Relaxed structures from a DFT study of randomly placed Al atoms on W sites in W2N (I41/amd); 12.0 per 100 lattice sites, or 18% of the W sites

They can include metastable forms, forms that only their symmetry keeps from distorting, and reference structures, such as a clean host or a free molecule. Many lattices were held, and may come from another functional. Learned potentials proposed many of the starting structures, and made any amorphous part.

A periodic cell (23 Al, 64 N and 105 W atoms), relaxed in PBEsol with the lattice free:
192
Lattice="-6.3703 -10.6002 -3.8709 10.6266 -6.3545 -3.9016 2.1082 -6.3877 11.7125" pbc="T T T"
W 2.185 -14.873 -5.867
N 4.263 -14.811 -5.942
W 4.27 -16.97 -5.687
W 4.29 -12.679 -5.631
W -2.188 -12.727 -4.107
W 6.412 -12.731 -4.089
N 2.054 -10.501 -4.016
W 6.428 -8.484 -4.01
N 6.367 -14.843 -3.879
W 2.165 -12.656 -3.884
N -2.145 -10.603 -3.883
N 6.358 -10.623 -3.89
W 4.223 -14.869 -3.798
N 2.126 -14.828 -3.76
W -4.267 -10.606 -3.776
W -0.006 -10.643 -3.752
Al 4.191 -10.596 -3.796
W 8.516 -10.613 -3.837
W 0.02 -14.85 -3.675
W 4.263 -8.521 -2.152
W 4.246 -17.017 -2.12
W -4.262 -12.73 -2.085
W -0.03 -12.698 -2.079
W -4.288 -8.492 -2.064
W 0.013 -8.477 -2.118
W 8.521 -8.478 -2.075
Al 4.294 -4.207 -2.068
N -2.159 -12.756 -1.986
Al 4.196 -12.752 -2.028
N 6.321 -12.724 -1.987
W 8.503 -12.724 -2.022
N 6.383 -8.519 -1.95
N 2.1 -4.23 -1.982
N 2.116 -16.977 -1.901
N 6.371 -16.946 -1.921
W 2.132 -10.667 -1.898
N -2.13 -8.523 -1.94
N 2.131 -8.505 -1.933
N 6.426 -4.179 -1.909
Al 2.13 -14.871 -1.781
W 6.432 -14.831 -1.793
N 2.057 -12.85 -1.777
W -2.135 -10.621 -1.814
W 6.453 -10.599 -1.8
W -2.165 -6.366 -1.836
W 2.059 -6.365 -1.794
Al 6.41 -6.283 -1.784
W 4.264 -6.386 -0.263
W 4.332 -14.862 -0.191
W -0.043 -10.627 -0.153
W 4.329 -10.627 -0.156
W 0.014 -2.129 -0.156
Al -0.141 -14.864 -0.129
W -4.161 -10.622 -0.105
W 8.403 -10.611 -0.149
W -0.051 -6.393 -0.098
W 8.492 -6.37 -0.13
W 4.186 -19.069 -0.027
N 4.265 -16.952 -0.017
N 0.032 -16.947 0.018
N 0.075 -12.795 0.01
N -4.213 -12.717 0.002
N 4.276 -12.741 -0.029
N 0.003 -8.521 -0.02
N 4.236 -8.498 -0.027
N 8.51 -8.498 0.007
N 4.259 -4.25 -0.032
W -2.118 -12.676 0.123
W 6.395 -12.729 0.103
N 8.588 -12.719 0.072
Al 2.163 -12.578 0.145
W -2.098 -8.519 0.138
Al 2.141 -8.507 0.103
W 6.357 -8.53 0.138
Al 10.629 -8.489 0.121
N 0.012 -4.263 0.137
W 2.097 -4.264 0.085
W 2.147 -17.025 0.218
W 6.404 -16.884 0.166
Al 2.155 -14.868 1.814
N 0.097 -14.85 1.843
W 2.136 -10.586 1.812
W 6.349 -6.414 1.768
W 2.125 -6.345 1.763
W 6.36 -18.971 1.861
W -2.109 -14.844 1.868
W 6.353 -14.835 1.872
W -2.106 -10.615 1.888
N 0.015 -10.609 1.933
W 6.398 -10.596 1.882
N 8.6 -10.619 1.95
N 4.231 -6.38 1.863
W 2.114 -19.079 1.967
N 4.247 -14.852 1.965
N 8.515 -14.857 1.995
N 4.267 -10.598 1.969
Al 10.669 -10.581 2.005
N 0.019 -6.353 1.999
N 0.008 -2.148 1.97
N 4.237 -19.141 2.082
W -0.072 -16.995 2.101
W 4.294 -16.992 2.092
W -4.253 -12.735 2.145
W -0.038 -12.734 2.083
W 4.299 -12.733 2.091
W -0.031 -8.484 2.133
W 4.296 -8.499 2.112
W 8.434 -8.474 2.12
W 4.153 -4.256 2.078
W 8.446 -16.956 2.202
W 8.469 -12.741 2.174
W -0.006 -4.253 2.29
W 6.462 -21.249 3.633
W -2.088 -12.734 3.748
Al 2.134 -8.491 3.733
W 2.072 -16.968 3.788
W 6.348 -16.982 3.837
N 2.115 -14.874 3.777
W 2.131 -12.752 3.769
W 6.353 -12.733 3.784
W 10.554 -12.724 3.774
W -2.149 -8.474 3.79
W 6.412 -8.468 3.773
W 2.15 -4.257 3.848
N 6.336 -19.143 3.942
W -0.028 -14.869 3.948
N -2.211 -14.846 3.947
N 2.119 -10.649 3.945
N 2.126 -6.399 3.874
N 6.344 -14.852 3.977
W 0.013 -10.663 4.049
N -2.121 -10.604 4.002
N 6.344 -10.613 3.963
W 4.224 -6.353 3.978
N 2.204 -19.093 4.071
Al 4.265 -19.132 4.057
Al -4.325 -14.807 4.134
W 4.242 -14.838 4.072
W 8.47 -14.813 4.126
W 4.22 -10.703 4.083
W 8.478 -10.608 4.053
N 10.622 -10.594 4.056
Al 0.055 -6.41 4.059
W 8.473 -17.007 5.741
W -0.012 -12.806 5.686
W 4.198 -12.757 5.741
N 2.142 -8.411 5.72
W 4.214 -8.411 5.679
W -0.001 -16.912 5.753
Al 4.241 -16.924 5.761
N -2.141 -12.73 5.826
W 0.066 -8.516 5.792
N -2.147 -16.988 5.856
N 2.147 -16.998 5.877
W 2.007 -14.843 5.881
N 2.078 -12.699 5.859
N 6.31 -12.723 5.869
W 8.478 -12.727 5.851
N 10.614 -12.731 5.883
Al 2.128 -10.574 5.944
N 6.335 -8.504 5.857
N 6.357 -16.945 5.953
W -2.04 -14.875 6.015
Al 10.596 -14.832 6.001
Al 10.528 -10.675 6.032
W 6.374 -10.617 6.037
W 2.124 -6.311 6.01
N 2.166 -4.215 5.988
Al 2.14 -19.131 6.076
W 6.428 -14.813 6.104
W 4.204 -10.606 7.638
W 4.224 -6.375 7.63
Al 4.195 -14.873 7.721
W -0.05 -14.843 7.695
Al -0.024 -10.57 7.717
W 8.438 -10.621 7.74
N 0.005 -12.717 7.795
N 4.246 -12.724 7.839
N 12.708 -12.731 7.781
W 2.061 -8.529 7.846
N 4.23 -8.479 7.772
W -2.16 -12.793 7.922
N -0.047 -8.447 7.927
W 2.13 -12.758 7.974
W 10.599 -12.762 8.027
W 6.375 -12.697 8.001
N 8.492 -12.743 7.959
W 6.396 -8.478 7.954
Al 2.039 -6.457 9.634
N -0.04 -10.679 9.671
W 2.082 -10.688 9.691
W 4.214 -8.513 9.866

A periodic cell (23 Al, 64 N and 105 W atoms), relaxed in PBEsol with the lattice free:
192
Lattice="-8.5015 -4.2374 7.8029 -8.4746 4.236 -7.7744 0.012 -12.7557 -7.8134" pbc="T T T"
N -8.453 -6.411 -13.628
W -8.429 -8.534 -13.471
W -10.532 -8.56 -11.766
W -6.334 -8.512 -11.826
W -4.222 -10.705 -11.553
N -10.578 -6.399 -11.619
W -8.442 -2.152 -11.563
W -8.484 -10.66 -11.504
Al -12.782 -10.628 -11.549
W -8.477 -6.388 -11.501
W -12.728 -8.511 -9.993
Al -4.195 -8.483 -9.929
W -8.456 -4.254 -9.901
W -8.46 -0.075 -9.938
W -8.468 -8.53 -9.831
N -10.582 -4.249 -9.772
N -10.606 -8.464 -9.715
N -6.343 -8.491 -9.73
N -6.337 -4.232 -9.711
W -10.615 -10.626 -9.6
W -6.334 -10.636 -9.629
Al -10.565 -6.362 -9.629
W -6.381 -6.357 -9.622
Al -12.754 -10.617 -7.968
W -4.22 -10.625 -8.003
W -8.457 -10.677 -7.867
N -4.24 -8.523 -7.921
Al -12.756 -6.45 -7.947
W -8.462 -6.382 -7.925
Al -8.466 -2.135 -7.904
W -8.465 2.09 -7.928
N -0.01 -12.749 -7.791
N -12.717 -8.508 -7.828
W -4.234 -6.43 -7.799
N -8.461 -4.277 -7.777
N -8.466 -0.018 -7.812
Al -10.617 -12.751 -7.658
W -6.341 -12.719 -7.659
N -4.221 -12.745 -7.742
W -14.888 -8.559 -7.744
N -8.472 -8.52 -7.732
W -6.37 -8.531 -7.662
W -2.064 -8.527 -7.747
W -10.601 -4.265 -7.662
W -2.13 -12.762 -7.623
W -10.586 -8.511 -7.628
W -6.336 -4.291 -7.565
N -4.244 -4.258 -7.61
W -10.627 -0.001 -7.622
W -6.353 0.033 -7.632
W -10.617 -2.18 -6.083
W -14.831 -10.699 -6.008
W -10.611 -10.603 -6.018
W -6.323 -10.599 -5.953
W -10.645 -6.375 -6.023
W -2.095 -6.428 -5.955
W -6.376 -2.096 -5.982
W -10.632 2.126 -6.007
W -6.373 2.109 -5.979
W -2.116 -10.717 -5.944
N -12.723 -10.645 -5.943
N -4.216 -10.606 -5.919
W -14.867 -6.357 -5.9
N -12.744 -6.396 -5.939
W -6.376 -6.402 -5.912
N -12.724 -2.133 -5.867
N -8.511 -2.132 -5.889
W -8.491 -12.727 -5.765
N -8.468 -10.601 -5.756
W -12.736 -8.514 -5.769
W -4.259 -8.426 -5.808
N -8.515 -6.376 -5.819
W -12.723 -4.257 -5.761
N -4.244 -2.164 -5.774
N -8.494 2.094 -5.8
W -12.755 -12.747 -5.703
W -4.204 -12.735 -5.652
N -4.237 -6.311 -5.676
W -8.532 -4.249 -5.703
W -8.437 -0.01 -5.731
W -8.439 -8.512 -5.631
Al -4.23 -4.267 -5.613
Al -10.581 -12.687 -4.074
Al -6.398 -12.75 -4.091
W -10.71 -8.497 -4.102
W -2.084 -8.502 -4.071
W -2.032 -4.248 -4.065
W -14.775 -8.533 -4.004
W -6.36 -8.489 -4.024
W -14.77 -4.283 -4.017
W -10.623 -4.262 -4.027
W -6.457 -4.249 -4.021
N -10.617 -2.143 -3.959
W -6.364 -0.02 -4.024
N -10.614 -14.844 -3.927
N -14.842 -10.63 -3.91
N -10.539 -10.591 -3.878
N -6.383 -10.622 -3.87
N -10.592 -6.393 -3.927
N -2.108 -6.37 -3.875
N -6.346 -2.133 -3.883
W -10.546 -0.02 -3.936
N -10.577 2.097 -3.928
N -6.349 2.118 -3.908
W -4.235 -10.582 -3.802
W -12.714 -10.55 -3.831
N -14.833 -6.404 -3.759
W -12.743 -6.388 -3.821
N -6.332 -6.357 -3.82
W -12.74 -2.152 -3.766
W -8.469 -2.111 -3.77
Al -4.231 -2.096 -3.772
N -2.112 -2.131 -3.848
Al -8.471 -10.657 -3.747
Al -4.229 -6.37 -3.665
W -8.47 -6.303 -3.708
N -6.373 -12.753 -2.091
N -10.63 -12.73 -2.063
W -4.238 -8.567 -2.142
W -12.72 -4.19 -2.096
W -8.461 -4.204 -2.082
W -4.204 -4.193 -2.097
W -12.745 -0.039 -2.103
Al -8.515 -0.006 -2.063
W -8.503 -12.8 -1.973
N -10.547 -8.506 -1.986
Al -8.456 -8.445 -2.024
N -2.086 -4.275 -1.986
N -6.348 -4.227 -1.95
W -4.257 0.069 -2.037
W -10.58 -14.883 -1.854
W -12.698 -8.534 -1.929
N -6.378 -8.513 -1.947
N -14.84 -4.266 -1.94
N -10.598 -4.258 -1.942
N -14.875 0.004 -1.938
N -6.354 -0.001 -1.919
N -2.126 -0.048 -1.916
W -6.417 -14.868 -1.848
W -10.67 -10.621 -1.766
W -6.315 -10.634 -1.778
Al -14.783 -6.39 -1.783
W -10.633 -6.393 -1.837
Al -6.372 -6.384 -1.807
W -2.034 -6.37 -1.766
Al -2.078 -2.187 -1.845
W -14.815 -2.146 -1.816
W -10.643 -2.089 -1.842
W -6.32 -2.124 -1.759
N -10.668 0.014 -1.816
W -8.511 -10.613 -0.199
W -4.236 -6.381 -0.182
W -8.495 -14.875 -0.129
W -12.705 -6.37 -0.068
W -8.525 -6.357 -0.118
Al -4.247 -2.175 -0.054
W -12.826 -2.118 -0.124
W -8.431 -2.095 -0.146
N -8.444 -0.009 -0.099
N -8.512 -8.502 0.008
N -4.248 -8.521 -0.04
N -12.734 -4.247 0.005
N -8.506 -4.227 -0.016
N -12.752 -0.002 0.006
W -10.66 -8.465 0.119
W -6.37 -8.448 0.148
W -10.627 -4.253 0.14
N -4.25 -4.287 0.073
W -14.865 -0.076 0.142
N -8.49 -12.751 0.161
W -6.344 -4.256 0.185
W -6.368 -6.382 1.797
W -10.613 -2.136 1.782
W -6.365 -2.103 1.772
N -8.492 -10.608 1.856
W -10.613 -6.291 1.861
N -8.506 -2.102 1.934
Al -8.471 -8.493 2.032
N -8.488 -6.387 2.006
W -8.539 -4.256 2.041
N -12.74 -2.109 1.972
N -4.26 -2.111 2.009
Al -8.46 -12.733 2.13
W -12.742 -4.249 2.114
Al -4.241 -4.201 2.118
W -6.448 -4.253 3.742
W -10.617 -4.237 3.808
N -6.39 -6.392 3.866
N -6.428 -2.109 3.869
Al -8.51 -6.356 4.03
W -8.509 -2.226 4.01
W -8.504 -4.178 5.73

A periodic cell (23 Al, 64 N and 105 W atoms), relaxed in PBEsol with the lattice free:
192
Lattice="-6.3638 -10.6289 -3.8924 12.7279 -4.242 -0.0266 -2.1481 -6.3697 11.7001" pbc="T T T"
W -0.003 -12.652 -2.059
W 4.247 -12.723 -2.069
W 0.017 -8.568 -2.087
W -4.254 -8.502 -2.051
N 2.111 -8.483 -2.091
W 4.194 -8.426 -2.126
N -2.114 -12.748 -1.956
N 2.124 -12.725 -2.004
N 6.372 -12.715 -1.978
W 6.396 -14.869 -1.883
W -2.117 -10.598 -1.829
W 2.095 -10.631 -1.839
W 6.356 -10.568 -1.777
N -2.118 -8.477 -1.794
N 6.359 -8.493 -1.843
W -2.227 -6.399 -1.753
W 0.035 -14.87 -0.239
W 4.255 -14.876 -0.188
Al 0.021 -6.38 -0.222
W 8.474 -6.395 -0.153
N -0.003 -4.306 -0.183
W -4.289 -10.616 -0.077
W 0.044 -10.607 -0.106
W 4.21 -10.602 -0.142
W 8.437 -10.608 -0.067
N 8.447 -8.494 -0.071
W 4.218 -6.384 -0.084
W 0.027 -2.16 -0.148
W 4.221 -2.135 -0.126
N -4.245 -12.763 -0.007
N -0.02 -12.753 0.049
N 4.21 -12.747 0.044
W 2.134 -8.559 0.043
N -4.261 -8.502 0.027
N -0.014 -8.49 0.028
N 4.279 -8.479 -0.019
W -6.357 -12.738 0.145
W -2.123 -12.726 0.133
W 2.099 -12.712 0.112
W 6.356 -12.743 0.121
N 8.459 -4.276 0.055
W -2.134 -4.197 0.052
W 2.143 -4.217 0.098
W 6.342 -4.206 0.057
Al -2.1 -8.486 0.212
N 4.253 -4.268 0.211
W 10.591 -4.235 0.171
W 6.364 -8.503 0.292
W 2.106 -14.896 1.765
W 6.326 -14.865 1.79
W -2.115 -14.797 1.776
W -2.126 -10.674 1.79
W 6.333 -10.699 1.799
W 2.121 -10.619 1.796
N -0.022 -6.38 1.755
W 10.62 -6.442 1.778
Al 6.285 -6.333 1.833
W 2.13 -2.042 1.801
N 0 -14.83 1.887
N 4.218 -14.825 1.911
N 4.227 -10.585 1.934
W 2.072 -6.371 1.892
N 8.516 -6.381 1.9
W -2.089 -6.313 1.899
W 0.007 -4.232 1.928
N -4.228 -14.874 1.989
N -4.253 -10.603 2.03
N -0.01 -10.602 1.987
N 8.474 -10.603 2.031
Al 4.187 -8.476 2.031
N 0.028 -2.107 1.953
W 4.237 -16.994 2.054
W -4.245 -12.746 2.078
W -0.052 -12.721 2.135
W 4.28 -12.708 2.142
W 0.044 -8.487 2.138
W 8.629 -8.497 2.056
N 4.185 -6.457 2.071
Al 8.495 -4.254 2.061
W -4.275 -8.474 2.162
Al 4.175 -4.329 2.176
W 2.099 -17.019 3.715
W -2.078 -8.483 3.727
Al 6.421 -8.479 3.694
W -6.374 -12.729 3.802
W -2.167 -12.722 3.786
Al 2.095 -12.666 3.759
W 6.355 -12.724 3.762
W 10.72 -8.513 3.76
N 6.39 -6.446 3.77
W 2.026 -4.259 3.796
N -2.144 -14.867 3.894
N 2.107 -14.908 3.884
N 6.351 -14.851 3.881
N -2.162 -10.596 3.902
N 2.113 -10.588 3.921
N 6.403 -10.558 3.852
Al 2.084 -8.491 3.916
N 10.635 -6.371 3.865
W -0.026 -6.297 3.883
N -6.384 -14.876 4.044
W -0.011 -14.887 4.002
W 4.216 -14.929 4.015
Al 8.49 -10.589 4.002
N -2.17 -6.378 4.017
N 2.106 -6.382 4.03
Al 4.215 -6.353 4.049
W 8.488 -6.264 3.958
W -4.268 -14.839 4.116
W -4.275 -10.667 4.123
W -0.032 -10.65 4.115
W 4.271 -10.586 4.077
W -4.271 -17.072 5.617
Al 4.194 -12.757 5.644
W 8.507 -8.399 5.571
W -0.019 -17.006 5.7
W 4.224 -16.961 5.745
W 0.019 -12.768 5.685
N 2.16 -12.809 5.71
Al 8.508 -12.772 5.74
Al -0.022 -8.469 5.749
W 4.29 -8.534 5.655
N -2.16 -17.013 5.821
N 2.097 -17.021 5.804
N 6.334 -17.004 5.84
W -4.276 -12.76 5.767
N 6.369 -12.761 5.849
N -2.173 -8.523 5.814
N 6.413 -8.482 5.763
N 10.609 -8.473 5.839
W 0.01 -4.148 5.817
W 2.042 -19.148 5.897
N -2.136 -12.779 5.868
Al 2.133 -10.59 5.87
W 6.407 -10.618 5.924
N 2.09 -8.526 5.918
W 6.401 -6.364 5.873
Al -6.374 -14.903 6.033
W -2.136 -14.875 5.998
W 2.062 -14.892 5.977
W 6.258 -14.883 5.985
W -2.188 -10.666 6.029
Al -2.121 -6.409 6.003
Al 2.096 -6.449 6.013
W 4.329 -10.64 7.511
W -0.05 -19.137 7.626
W 4.175 -19.113 7.627
Al -0.025 -14.826 7.632
W 8.487 -10.618 7.62
W -0.077 -6.375 7.64
W 4.328 -6.36 7.613
N -4.288 -17.044 7.743
W 4.166 -14.815 7.735
N 8.453 -12.766 7.745
N 4.192 -12.707 7.672
Al -4.296 -10.619 7.679
Al -0.05 -10.622 7.683
N -0.01 -8.582 7.705
N 8.464 -8.508 7.688
N -0.044 -17.039 7.798
N 4.209 -16.983 7.843
W -4.237 -14.909 7.785
N -0.081 -12.684 7.819
W 2.058 -12.684 7.82
N 4.203 -8.506 7.757
W -2.158 -16.973 7.916
W 2.09 -17.048 7.901
W 6.339 -17.021 7.932
N -4.275 -12.777 7.871
W 6.344 -12.713 7.888
Al 2.068 -8.518 7.885
W 6.322 -8.451 7.861
W -2.138 -8.441 7.896
W -6.388 -17.005 7.956
W -2.169 -12.858 7.964
W 10.606 -8.492 7.968
W 6.346 -14.901 9.53
Al -2.163 -10.577 9.539
N 4.211 -10.615 9.616
W 6.329 -10.638 9.64
W -2.139 -6.424 9.577
N -4.238 -10.627 9.654
N -0.039 -10.616 9.698
N -0.022 -6.352 9.746
W 4.165 -12.769 9.789
W 8.397 -12.727 9.827
W 2.126 -10.675 9.774
N 8.478 -10.622 9.764
W 0 -8.493 9.81
W 0.056 -12.722 9.879
W 4.202 -8.506 9.861
N -2.151 -6.367 11.656

A periodic cell (64 N and 128 W atoms), relaxed in PBEsol with the lattice free:
192
Lattice="-6.4086 -10.6087 -3.9853 10.5961 -6.361 -3.858 2.2148 -6.3778 11.8617" pbc="T T T"
W 2.059 -14.847 -6.013
N 4.172 -14.852 -5.875
W 4.231 -16.974 -5.741
W 4.232 -12.73 -5.745
W -2.186 -12.727 -4.08
W 2.065 -12.727 -4.046
W 6.316 -12.726 -4.014
N -6.378 -10.605 -3.983
W 6.317 -8.481 -4.018
N 2.123 -14.848 -3.912
N 6.374 -14.848 -3.88
N -2.127 -10.604 -3.95
N 2.124 -10.604 -3.916
N 6.375 -10.603 -3.884
W -0.014 -14.855 -3.807
W 4.237 -14.854 -3.774
W -4.264 -10.611 -3.844
W -0.013 -10.61 -3.811
W 4.238 -10.609 -3.778
W 8.489 -10.608 -3.746
W -4.287 -12.73 -2.118
W -0.036 -12.729 -2.085
W 4.215 -12.729 -2.052
W -4.287 -8.485 -2.122
W -0.036 -8.485 -2.09
W 4.215 -8.484 -2.057
W 4.216 -4.239 -2.061
W 4.214 -16.973 -2.048
N -2.174 -12.735 -1.98
W 8.465 -12.727 -2.02
N -2.173 -8.491 -1.984
N 2.078 -8.49 -1.951
W 8.466 -8.483 -2.024
N 2.079 -4.245 -1.955
N 2.076 -16.979 -1.943
N 6.327 -16.978 -1.91
N 2.077 -12.735 -1.947
N 6.328 -12.734 -1.914
N 6.329 -8.489 -1.918
W -2.113 -6.368 -1.854
N 6.33 -4.244 -1.923
W 2.136 -14.856 -1.813
W 6.387 -14.855 -1.78
W -2.114 -10.612 -1.85
W 2.137 -10.612 -1.817
W 6.388 -10.611 -1.784
W 2.138 -6.367 -1.821
W 6.389 -6.366 -1.788
W -4.281 -10.609 -0.152
W 4.219 -19.097 -0.078
W -0.031 -14.853 -0.115
W 4.22 -14.852 -0.082
W -0.03 -10.609 -0.119
W 4.221 -10.608 -0.086
W 8.472 -10.607 -0.053
W -0.029 -6.364 -0.123
W 4.222 -6.363 -0.09
W 8.473 -6.362 -0.057
W -0.028 -2.119 -0.127
N 0.028 -16.975 0.02
N -4.223 -12.731 -0.018
N 0.028 -12.73 0.016
N 4.279 -12.729 0.048
N 0.029 -8.486 0.011
N 4.28 -8.485 0.044
N 0.03 -4.241 0.007
N 4.281 -4.24 0.04
N 4.279 -16.974 0.052
W -2.109 -12.736 0.121
N 8.53 -12.729 0.081
W -2.108 -8.492 0.116
W 2.143 -8.491 0.15
N 8.531 -8.484 0.077
W 2.144 -4.247 0.145
W 2.141 -16.98 0.158
W 6.392 -16.979 0.19
W 2.142 -12.736 0.154
W 6.393 -12.735 0.186
W 6.394 -8.49 0.182
W 10.645 -8.49 0.215
W -2.132 -14.856 1.846
W -2.132 -10.611 1.842
W 2.118 -19.1 1.884
W 6.369 -19.098 1.916
W 2.119 -14.855 1.88
W 6.37 -14.854 1.912
W 2.119 -10.611 1.875
W 6.37 -10.61 1.908
W 10.621 -10.609 1.941
W 2.12 -6.366 1.871
W 6.371 -6.365 1.904
N 4.231 -19.105 2.022
N -0.019 -14.861 1.985
N 4.232 -14.86 2.018
N -0.018 -10.617 1.981
N 4.233 -10.616 2.014
N 8.484 -10.615 2.046
N -0.017 -6.372 1.976
N 4.234 -6.371 2.009
N -0.016 -2.127 1.972
W 0.04 -16.983 2.119
N 8.483 -14.859 2.05
W -4.21 -12.739 2.082
W 0.041 -12.738 2.115
W 4.292 -12.737 2.148
W 0.042 -8.494 2.111
W 4.293 -8.493 2.144
W 0.042 -4.249 2.107
W 4.294 -4.248 2.14
W 4.291 -16.982 2.152
W 8.543 -12.737 2.181
W 8.543 -8.492 2.177
W -2.126 -12.735 3.813
W 2.125 -12.734 3.846
W -2.125 -8.491 3.809
W 2.126 -8.49 3.841
W 2.127 -4.245 3.837
W 6.374 -21.222 3.887
W 2.124 -16.979 3.85
W 6.375 -16.978 3.883
N -2.067 -14.857 3.947
W 6.376 -12.733 3.879
W 10.627 -12.733 3.911
N -2.067 -10.612 3.943
W 6.377 -8.489 3.875
N 2.183 -19.1 3.984
N 6.434 -19.1 4.017
N 2.184 -14.856 3.981
N 6.435 -14.855 4.013
N 2.184 -10.611 3.976
N 6.435 -10.611 4.009
N 10.686 -10.61 4.042
N 2.185 -6.367 3.972
W 4.297 -19.106 4.123
W -4.205 -14.863 4.052
W 0.046 -14.862 4.086
W 4.297 -14.861 4.119
W 0.047 -10.618 4.081
W 4.298 -10.617 4.114
W 8.549 -10.616 4.147
W 0.048 -6.373 4.077
W 4.299 -6.372 4.11
W 8.548 -14.86 4.151
W 0.023 -16.981 5.811
W 4.274 -16.98 5.845
W 0.024 -12.737 5.807
W 4.275 -12.736 5.84
W 0.024 -8.492 5.803
W 4.275 -8.491 5.836
N -2.115 -16.987 5.917
N 2.136 -16.986 5.95
W 8.525 -16.98 5.877
N -2.114 -12.743 5.913
N 2.137 -12.742 5.945
W 8.526 -12.735 5.873
N 2.138 -8.498 5.941
N 2.139 -4.253 5.937
N 6.388 -16.986 5.983
W -2.055 -14.865 6.047
N 6.388 -12.741 5.979
N 10.639 -12.74 6.011
W -2.054 -10.62 6.043
N 6.389 -8.497 5.974
W 2.196 -19.108 6.084
W 2.196 -14.864 6.08
W 6.447 -14.863 6.113
W 10.698 -14.862 6.145
W 2.197 -10.619 6.076
W 6.448 -10.619 6.109
W 10.699 -10.618 6.141
W 2.198 -6.375 6.071
W 0.03 -14.861 7.778
W 4.281 -14.86 7.811
W 0.03 -10.616 7.774
W 4.281 -10.615 7.807
W 8.532 -10.615 7.84
W 4.282 -6.371 7.802
N 0.089 -12.738 7.908
N 4.34 -12.737 7.941
N 0.09 -8.493 7.904
N 4.341 -8.492 7.937
W -2.049 -12.744 8.013
W 2.203 -12.743 8.046
N 8.591 -12.736 7.974
W 2.203 -8.499 8.042
W 6.453 -12.742 8.079
W 10.705 -12.741 8.112
W 6.454 -8.498 8.075
W 2.18 -10.618 9.768
W 2.181 -6.373 9.764
N 0.043 -10.624 9.873
W 4.353 -8.5 10.036
